Relaxed structures: amorphous Ga6Ge5Te78Se11

A learned potential made each cell by melting and quenching, and DFT then relaxed it at 0 K.

A cell of the glass, with its volume free (6 Ga, 5 Ge, 11 Se and 78 Te atoms), relaxed in r2SCAN+rVV10:
100
Lattice="15.195 0 0 0 15.195 0 0 0 15.195" pbc="T T T"
Te 4.363 1.856 0.219
Ga 13.375 10.298 0.189
Te 1.522 12.83 0.293
Te 2.249 5.034 0.372
Te 8.254 3.164 0.585
Te 5.691 6.302 0.787
Te 15.172 8.496 0.769
Te 0.199 1.328 0.852
Se 13.447 4.974 1.08
Te 10.949 9.702 1.318
Ge 0.26 3.86 1.561
Te 5.991 10.83 1.594
Te 13.165 12.509 1.701
Te 5.088 14.903 1.907
Te 11.842 2.301 2.329
Se 8.466 14.77 2.301
Te 9.785 4.405 2.478
Te 7.851 7.029 2.588
Te 3.923 8.215 2.581
Te 5.23 4.142 2.681
Te 2.751 13.606 2.709
Te 12.524 8.295 3.102
Ge 10.283 0.553 3.55
Te 1.539 1.27 3.491
Te 8.003 11.011 3.543
Te 14.255 10.781 3.795
Se 0.437 3.696 3.911
Te 13.936 0.095 4.275
Te 1.414 6.896 4.27
Te 7.217 13.815 4.302
Te 5.501 6.372 4.498
Te 2.138 9.536 4.49
Se 11.507 13.98 4.46
Te 5.409 1.178 4.731
Se 9.473 2.034 5.193
Te 0.04 13.103 5.367
Te 11.489 5.367 5.498
Te 9.413 7.175 5.51
Te 10.577 9.722 5.558
Te 6.383 9.922 5.671
Te 7.205 4.632 6.386
Te 14.852 6.455 6.404
Ga 10.295 1.002 7.155
Te 14.135 9.67 7.151
Te 6.049 2.058 7.338
Te 12.906 12.259 7.342
Te 3.226 4.731 7.398
Se 9.186 14.119 7.444
Te 2.487 14.39 7.422
Te 5.312 14.351 7.376
Te 8.658 10.416 7.487
Te 12.896 0.694 7.567
Te 3.433 11.111 7.929
Ga 11.228 4.624 8.041
Te 4.867 8.633 7.961
Te 2.075 1.782 8.473
Se 9.508 2.899 8.504
Te 1.54 6.753 8.492
Te 6.965 6.304 8.608
Te 13.545 3.661 8.903
Se 10.497 6.504 9.256
Te 11.088 11.092 9.274
Ge 4.739 5.165 9.485
Ge 10.079 13.517 9.525
Te 6.101 12.493 9.567
Te 15.052 9.223 9.729
Te 14.43 13.089 9.988
Te 1.903 11.148 10.244
Te 12.276 15.021 10.226
Te 14.216 5.952 10.445
Te 0.43 1.761 10.68
Te 5.387 2.978 10.73
Te 5.536 8.86 10.776
Te 3.744 14.062 11.067
Te 9.82 2.616 11.15
Ga 10.206 5.198 11.234
Te 3.601 6.869 11.183
Te 8.091 13.683 11.232
Te 9.204 9.63 11.657
Te 8.079 6.262 12.399
Te 12.292 6.164 12.601
Te 1.81 0.292 12.681
Te 13.177 10.727 12.835
Te 15.014 13.333 12.779
Te 10.634 11.882 12.931
Te 6.22 4.282 13.024
Te 0.955 5.216 13.05
Te 5.205 13.502 13.36
Te 6.314 0.848 13.622
Se 13.719 2.056 13.697
Se 5.718 8.692 13.728
Te 1.435 8.946 13.668
Ge 7.927 9.493 13.91
Se 10.17 3.089 14.036
Ga 13.784 4.481 13.956
Te 3.302 10.896 14.473
Ga 11.731 1.462 14.944
Te 8.06 11.802 15.113
Te 11.213 14.112 15.113
Te 9.439 7.574 15.151

A cell of the glass, with its volume free (6 Ga, 5 Ge, 11 Se and 78 Te atoms), relaxed in r2SCAN+rVV10:
100
Lattice="15.1089 0 0 0 15.1089 0 0 0 15.1089" pbc="T T T"
Te 9.922 0.1 0
Te 12.966 13.418 0.004
Te 4.239 3.199 0.466
Te 0.861 6.072 0.735
Se 11.916 6.8 0.799
Te 4.202 9.054 1
Te 7.835 1.508 1.107
Ga 6.618 10.102 1.123
Te 2.758 11.399 1.291
Te 0.241 1.327 1.442
Ga 9.688 7.326 1.636
Se 13.573 9.936 1.882
Ga 11.348 10.691 2.226
Te 8.324 5.273 2.493
Te 10.521 3.483 2.631
Te 14.787 4.446 2.728
Ge 12.32 5.408 2.679
Ge 12.857 14.173 2.735
Te 3.69 6.382 2.876
Te 5.15 13.613 2.869
Te 3.483 3.591 3.243
Te 7.577 15.064 3.42
Te 7.557 10.745 3.477
Se 11.008 12.746 3.613
Te 9.807 9.027 3.708
Ga 14.493 10.989 3.788
Se 14.847 13.339 3.756
Te 3.138 0.037 3.994
Te 1.853 10.153 4.132
Te 12.624 1.357 4.209
Te 6.057 7.086 4.199
Se 12.4 7.039 4.369
Te 6.675 2.536 4.756
Te 0.451 2.104 5.48
Te 1.044 7.782 5.484
Se 13.032 10.041 5.555
Te 5.105 9.276 5.829
Ga 11.622 11.994 5.929
Te 2.27 13.235 5.895
Te 10.46 0.704 6.156
Te 2.802 3.904 6.275
Te 8.999 3.058 6.368
Te 12.125 5.245 6.428
Te 6.428 13.895 6.37
Te 5.847 4.793 6.529
Te 9.378 11.022 6.808
Te 8.413 6.866 6.867
Se 12.876 13.706 7.003
Ga 14.779 9.392 7.122
Te 0.918 0.162 7.347
Te 3.278 7.869 7.282
Ge 5.082 11.976 7.738
Te 3.673 1.624 7.966
Te 15.022 5.507 7.979
Te 11.039 7.231 7.973
Se 0.872 11.295 7.976
Te 8.148 14.902 8.262
Se 11.037 3.781 8.625
Ge 13.961 12.415 8.689
Te 12.21 1.533 8.763
Te 5.998 3.029 8.81
Ge 8.832 12.425 8.903
Te 14.072 7.863 9.161
Te 7.449 8.014 9.236
Te 3.678 13.741 9.331
Te 12.306 10.569 9.462
Se 6.763 11.388 9.535
Te 1.242 2.4 9.945
Te 1.672 5.104 10.244
Te 3.533 9.488 10.456
Te 14.658 14.034 10.565
Te 5.084 5.165 10.842
Te 7.807 5.747 10.876
Te 10.616 12.334 10.865
Te 13.621 2.835 10.952
Te 5.779 13.976 11.18
Te 9.245 1.621 11.303
Te 5.155 1.543 11.717
Te 11.409 5.818 11.836
Te 10.807 8.483 11.893
Te 1.431 10.685 11.927
Te 5.731 9.227 12.115
Te 13.667 11.986 12.545
Te 8.686 14.42 12.732
Te 2.624 0.912 12.766
Te 13.108 0.896 12.919
Te 8.024 3.353 13.105
Te 4.52 6.945 13.153
Te 0.356 8.413 13.17
Te 12.783 9.397 13.793
Te 10.324 4.636 14.112
Te 4.241 12.362 14.099
Te 1.918 4.087 14.255
Te 8.265 8.505 14.825
Te 13.322 2.623 15.022
Te 10.198 10.947 14.996
Se 6.631 12.243 15.034
Te 3.907 0.072 15.085
Te 6.488 6.048 15.061
Te 0.65 14.137 15.106

A cell of the glass, with its volume free (6 Ga, 5 Ge, 11 Se and 78 Te atoms), relaxed in r2SCAN+rVV10:
100
Lattice="15.1689 0 0 0 15.1689 0 0 0 15.1689" pbc="T T T"
Te 8.026 9.685 -0.001
Te 5.512 13.03 0.397
Te 4.026 8.834 0.666
Te 14.859 12.205 0.922
Te 2.945 2.988 1.01
Te 7.058 3.438 0.977
Te 6.049 6.101 0.989
Ge 8.039 13.214 1.125
Te 11.16 8.936 1.455
Te 9.075 0.393 1.704
Te 10.073 4.615 1.663
Te 12.346 6.394 1.844
Te 0.193 9.567 1.82
Te 1.387 6.281 2.105
Te 12.469 12.943 2.224
Te 4.695 0.777 2.327
Ge 2.738 10.441 2.41
Te 2.002 15.026 2.445
Te 14.623 4.104 2.53
Te 12.394 1.856 2.597
Te 7.001 10.011 2.808
Se 8.726 11.918 3.036
Te 3.773 4.99 3.246
Te 6.15 3.152 3.638
Te 13.753 14.921 3.749
Te 10.267 8.921 4.182
Te 3.491 8.734 4.33
Te 2.502 12.888 4.25
Te 13.832 10.779 4.479
Te 5.513 14.118 4.633
Te 7.945 0.422 4.765
Te 10.906 2.893 4.808
Te 12.038 6.949 4.844
Te 14.915 4.129 5.315
Te 1.394 1.791 5.484
Te 10.011 13.739 5.547
Te 0.026 8.574 5.637
Te 6.663 10.909 5.691
Te 7.383 8.338 6.353
Te 3.632 10.626 6.359
Te 3.028 14.393 6.649
Te 2.328 5.769 6.736
Te 12.709 12.164 6.66
Te 12.429 1.712 6.763
Te 4.809 2.739 6.85
Te 6.564 4.906 6.822
Te 10.476 10.635 7.646
Te 11.985 7.966 7.726
Te 10.503 0.023 7.82
Te 9.638 4.638 7.789
Te 1.061 9.919 7.759
Te 0.307 14.142 7.753
Te 6.554 0.898 7.957
Te 12.511 5.021 8.122
Te 4.06 7.502 8.224
Te 0.647 1.903 8.261
Ga 9.8 7.011 8.91
Te 8.089 8.988 9.025
Te 7.872 13.156 9.014
Te 0.955 4.979 9.058
Te 5.246 12.136 9.186
Te 5.874 5.758 9.423
Ge 2.861 3.25 10.105
Ga 11.317 11.02 10.147
Se 2.411 11.831 10.298
Te 14.979 13.043 10.379
Se 13.152 9.391 10.544
Te 5.847 1.248 10.646
Ga 12.33 5.065 10.741
Te 2.423 8.028 10.656
Te 4.009 14.125 10.722
Te 12.083 13.47 10.827
Se 10.355 6.415 11.256
Te 0.753 1.972 11.432
Se 12.008 2.784 11.494
Se 9.577 10.075 11.562
Te 8.509 13.179 11.701
Se 14.319 5.65 11.957
Ga 11.342 8.487 11.991
Te 4.628 7.203 12.182
Te 8.198 0.754 12.409
Se 5.194 10.447 12.351
Te 4.11 4.409 12.462
Ga 2.839 11.064 12.56
Ge 14.068 3.386 12.655
Ga 13.965 10.052 12.786
Te 8.147 4.002 13.065
Te 1.212 9.073 13.244
Te 13.432 12.6 13.265
Te 1.742 14.818 13.283
Te 3.856 1.282 14.031
Te 7.784 6.712 13.966
Se 12.56 8.476 14.022
Te 10.751 3.649 14.177
Te 10.47 0.13 14.369
Te 2.3 5.269 14.515
Se 2.497 12.529 14.466
Te 9.836 12.454 14.576
Ge 5.633 10.564 14.668
Se 13.833 2.858 14.884

A cell of the glass, with its volume free (6 Ga, 5 Ge, 11 Se and 78 Te atoms), relaxed in r2SCAN+rVV10:
100
Lattice="15.15 0 0 0 15.15 0 0 0 15.15" pbc="T T T"
Te 7.53 10.586 0.024
Te 6.643 6.298 0.166
Te 14.723 3.211 0.531
Te 3.736 9.14 0.569
Te 4.388 1.421 0.891
Se 9.78 7.384 0.877
Te 11.957 14.89 0.904
Te 3.061 3.976 1.028
Te 1.245 7.665 1.375
Te 12.243 10.768 1.371
Te 8.312 0.67 1.471
Ge 12.537 2.194 1.633
Se 10.753 3.754 1.572
Te 13.672 5.959 1.911
Te 4.907 12.818 2.193
Te 6.646 2.753 2.251
Te 0.788 14.984 2.444
Ge 7.941 10.827 2.582
Ga 4.509 10.251 2.874
Te 4.529 5.222 3.081
Ge 10.394 7.671 3.097
Te 0.562 9.729 3.054
Se 6.573 9.11 3.482
Te 10.409 10.361 3.516
Te 11.886 14.144 3.545
Te 15.005 4.057 3.641
Te 7.15 13.077 3.738
Se 12.656 7.512 3.796
Te 14.519 13.248 4.023
Te 13.064 2.092 4.177
Se 8.829 6.506 4.416
Te 9.397 1.925 4.584
Te 2.753 9.688 4.734
Te 2.965 1.135 5.168
Te 3.164 4.54 5.345
Te 6.743 1.639 5.444
Te 2.785 13.435 5.404
Te 10.605 5.156 5.924
Te 0.447 6.778 6.119
Te 12.32 11.925 6.422
Te 8.024 10.172 6.599
Te 0.752 1.424 6.786
Te 10.841 0.892 6.898
Te 6.092 4.455 6.926
Te 9.609 13.519 6.865
Te 5.406 11.009 7.039
Te 11.206 7.668 7.08
Te 14.126 8.858 7.175
Te 6.96 14.724 7.315
Te 12.746 3.65 7.73
Te 4.659 6.961 7.652
Te 14.287 13.273 7.849
Te 3.503 13.508 8.033
Ga 14.918 5.151 8.069
Te 8.59 4.028 8.189
Te 1.429 9.888 8.361
Se 1.912 4.013 8.5
Te 1.681 0.249 9.121
Te 9.094 10.547 9.1
Te 5.095 9.485 9.449
Te 12.511 0.55 9.48
Te 5.051 1.944 9.682
Ge 14.974 11.555 9.726
Te 3.14 5.904 9.814
Te 11.075 7.087 9.758
Te 8.29 7.938 9.765
Ga 1.21 7.924 10.128
Te 14.232 6.432 10.241
Te 7.765 2.169 10.336
Te 7.015 13.235 10.318
Se 13.21 10.105 10.361
Te 10.811 13.748 10.453
Te 11.377 2.912 10.609
Te 4.835 14.781 11.199
Se 1.07 12.639 11.411
Te 7.722 4.841 11.49
Te 5.641 11.275 11.724
Te 1.466 2.428 12.23
Te 4.765 8.129 12.268
Se 1.835 8.594 12.364
Ge 12.631 10.918 12.518
Te 1.352 5.183 12.589
Te 7.589 7.633 12.703
Te 12.323 13.465 12.733
Te 11.099 5.749 12.865
Se 10.578 9.827 12.905
Ga 1.186 10.844 12.992
Te 10.503 1.575 13.072
Te 14.039 2.011 13.116
Te 3.928 5.671 13.949
Te 2.687 14.926 14.016
Te 13.193 7.074 14.086
Te 7.472 3.876 14.224
Se 14.231 10.413 14.192
Te 8.751 12.806 14.19
Ga 10.223 3.802 14.396
Te 6.742 14.778 14.55
Ga 11.397 8.815 14.965
Te 2.733 11.662 14.986
Te 0.212 14.22 14.953

A cell of the glass, with its volume free (6 Ga, 5 Ge, 11 Se and 78 Te atoms), relaxed in r2SCAN+rVV10:
100
Lattice="15.2629 0 0 0 15.2629 0 0 0 15.2629" pbc="T T T"
Te 3.01 0.143 0.175
Te 10.032 0.804 0.304
Te 5.453 7.857 0.385
Te 8.149 8.6 0.426
Te 2.271 5.063 0.468
Te 10.858 11.703 0.516
Te 6.256 2.887 0.607
Te 0 3.596 0.858
Te 5.826 11.213 1.184
Ge 0.199 10.968 1.425
Te 12.685 1.323 1.689
Se 0.574 13.273 1.717
Te 3.892 2.079 1.872
Te 9.15 13.452 1.955
Te 14.287 7.512 2.12
Te 8.356 1.769 2.372
Se 2.14 9.981 2.375
Te 4.736 13.472 2.4
Te 13.375 10.073 2.703
Te 10.025 4.718 2.872
Ga 2.441 12.325 2.938
Te 0.145 1.325 3.091
Te 8.933 8.885 3.064
Te 5.43 5.496 3.258
Te 7.838 11.395 3.575
Se 12.891 13.136 4.016
Te 10.525 0.496 4.175
Te 2.59 4.563 4.375
Te 11.496 6.555 4.453
Te 4.804 8.021 4.511
Ge 0.08 7.345 4.55
Te 11.562 3.074 4.753
Te 15.01 4.675 4.804
Te 7.264 4.29 4.982
Te 14.776 14.58 5.11
Te 5.677 0.685 5.182
Ge 2.481 7.038 5.19
Te 1.789 12.515 5.498
Te 4.017 10.656 5.962
Se 11.007 10.504 6.137
Ga 11.711 12.812 6.122
Se 14.123 8.533 6.159
Te 2.106 1.057 6.267
Te 9.733 14.522 6.612
Te 5.794 2.879 6.841
Te 10.32 6.728 7.04
Te 5.772 13.897 7.09
Te 12.994 1.859 7.266
Ga 14.73 3.885 7.36
Te 9.295 4.208 7.594
Se 2.285 7.111 7.664
Te 7.479 9.32 7.938
Ga 2.782 9.52 7.927
Ga 15.088 7.455 8.081
Te 13.454 13.43 8.056
Te 1.793 3.051 8.248
Ge 9.914 10.401 8.213
Te 2.762 14.305 8.173
Te 0.586 10.971 8.365
Se 13.961 5.53 8.917
Te 11.197 2.948 9.114
Te 6.557 11.571 9.319
Te 9.335 12.732 9.274
Te 6.55 0.059 9.418
Se 4.139 9.732 9.892
Se 6.018 6.032 9.99
Te 0.627 0.529 10.133
Se 9.945 6.948 10.133
Te 11.308 9.2 10.09
Ga 7.702 7.738 10.177
Te 14.955 9.102 10.168
Te 12.194 12.285 10.173
Te 3.716 0.637 10.281
Te 2.317 12.007 10.834
Te 0.894 4.692 10.997
Te 2.784 8.034 11.576
Te 13.909 2.471 11.669
Ge 5.292 7.211 11.908
Te 0.256 13.619 11.888
Te 8.867 3.291 12.099
Se 6.946 8.913 12.142
Te 6.55 1.766 12.197
Te 12.057 4.656 12.341
Te 12.246 0.34 12.711
Te 2.738 3.332 12.742
Te 4.256 12.928 12.731
Te 7.517 12.875 12.916
Te 14.34 6.372 13.026
Te 10.276 12.824 13.293
Te 12.863 10.253 13.586
Te 1.017 1.544 13.943
Te 5.427 5.62 13.991
Te 0.284 10.709 14.058
Te 8.672 5.032 14.269
Te 6.873 15.229 14.297
Te 1.644 7.442 14.38
Te 3.719 10.88 14.472
Te 12.325 7.713 14.615
Te 13.678 14.854 14.965
Te 11.343 4.486 15.139

A cell of the glass, with its volume free (6 Ga, 5 Ge, 11 Se and 78 Te atoms), relaxed in r2SCAN+rVV10:
100
Lattice="15.2228 0 0 0 15.2228 0 0 0 15.2228" pbc="T T T"
Ga 2.203 7.973 0.093
Te 8.157 8.964 0.093
Se 2.422 5.675 0.592
Se 7.775 11.415 0.692
Te 12.021 5.436 1.223
Te 6.542 0.131 1.385
Ga 4.623 6.025 1.401
Te 11.821 11.349 1.448
Te 0.931 11.637 1.369
Ge 4.309 14.067 1.391
Te 10.827 14.716 1.648
Te 2.393 0.614 1.712
Te 0.92 8.993 2.166
Te 9.813 1.996 2.328
Ga 7.449 8.118 2.478
Ge 9.389 11.468 2.458
Te 5.757 4.102 2.717
Te 10.86 7.428 2.917
Te 13.716 14.951 2.894
Te 4.81 8.242 2.954
Te 8.315 5.707 3.146
Se 14.876 5.808 3.061
Te 4.612 12.113 3.053
Te 14.364 3.362 3.46
Se 9.356 13.566 3.545
Te 13.049 10.961 3.892
Te 1.21 14.836 3.977
Te 6.333 0.706 4.097
Te 8.816 9.611 4.204
Te 3.87 4.497 4.781
Te 13.3 7.153 4.825
Te 10.494 1.659 5.025
Ga 5.506 13.625 5.023
Te 12.924 13.484 5.062
Te 1.066 2.493 5.355
Te 4.946 6.954 5.447
Te 11.497 4.178 5.475
Te 2.605 11.228 5.52
Se 7.239 12.421 6.176
Te 0.696 7.481 6.418
Te 9.132 5.129 6.628
Te 0.072 11.011 6.712
Te 3.448 13.723 6.754
Te 11.401 8.313 6.964
Te 14.115 0.976 7.113
Te 7.047 2.148 7.175
Te 1.416 4.767 7.163
Te 10.839 11.165 7.22
Te 5.44 10.85 7.36
Te 10.042 14.223 7.392
Te 4.352 1.394 7.458
Te 7.258 8.767 7.45
Se 5.582 5.368 8.185
Te 12.417 14.622 8.838
Te 13.8 3.425 8.913
Te 8.429 0.69 9.038
Te 3.43 8.93 9.019
Te 12.58 7.017 9.09
Ge 5.591 7.565 9.13
Te 0.099 7.717 9.094
Te 9.659 4.792 9.328
Te 11.138 2.435 9.399
Te 0.113 11.242 9.423
Te 1.219 2.203 9.627
Te 0.581 14.065 9.665
Te 10.97 11.31 9.961
Ga 4.863 4.248 10.175
Te 4.108 1.689 10.34
Te 6.352 13.526 10.346
Te 9.273 9.222 10.581
Te 4.073 11.995 10.935
Te 6.788 10.319 11.327
Te 13.985 4.816 11.644
Te 3.069 5.676 11.59
Te 6.555 7.539 11.573
Ge 1.128 3.864 11.715
Se 6.72 4.463 11.713
Te 2.235 13.898 11.898
Te 10.434 14.859 12.34
Te 7.162 1.743 12.391
Te 10.664 5.882 12.562
Se 1.418 10.908 12.665
Te 13.353 11.732 12.728
Te 7.436 14.102 12.823
Te 13.347 0.513 12.91
Te 0.72 8.355 13.064
Te 11.611 8.378 13.16
Ga 4.868 4.648 13.366
Te 10.719 12.211 13.432
Te 4.048 2.122 13.702
Te 9.724 2.155 13.867
Te 1.286 2.569 13.946
Se 4.229 13.074 14.412
Te 14.345 13.553 14.532
Ge 2.732 11.228 14.702
Se 6.091 6.125 14.751
Te 13.762 7.656 14.776
Se 4.129 9.349 14.892
Te 9.575 5.319 15.046
Te 12.44 1.849 15.186
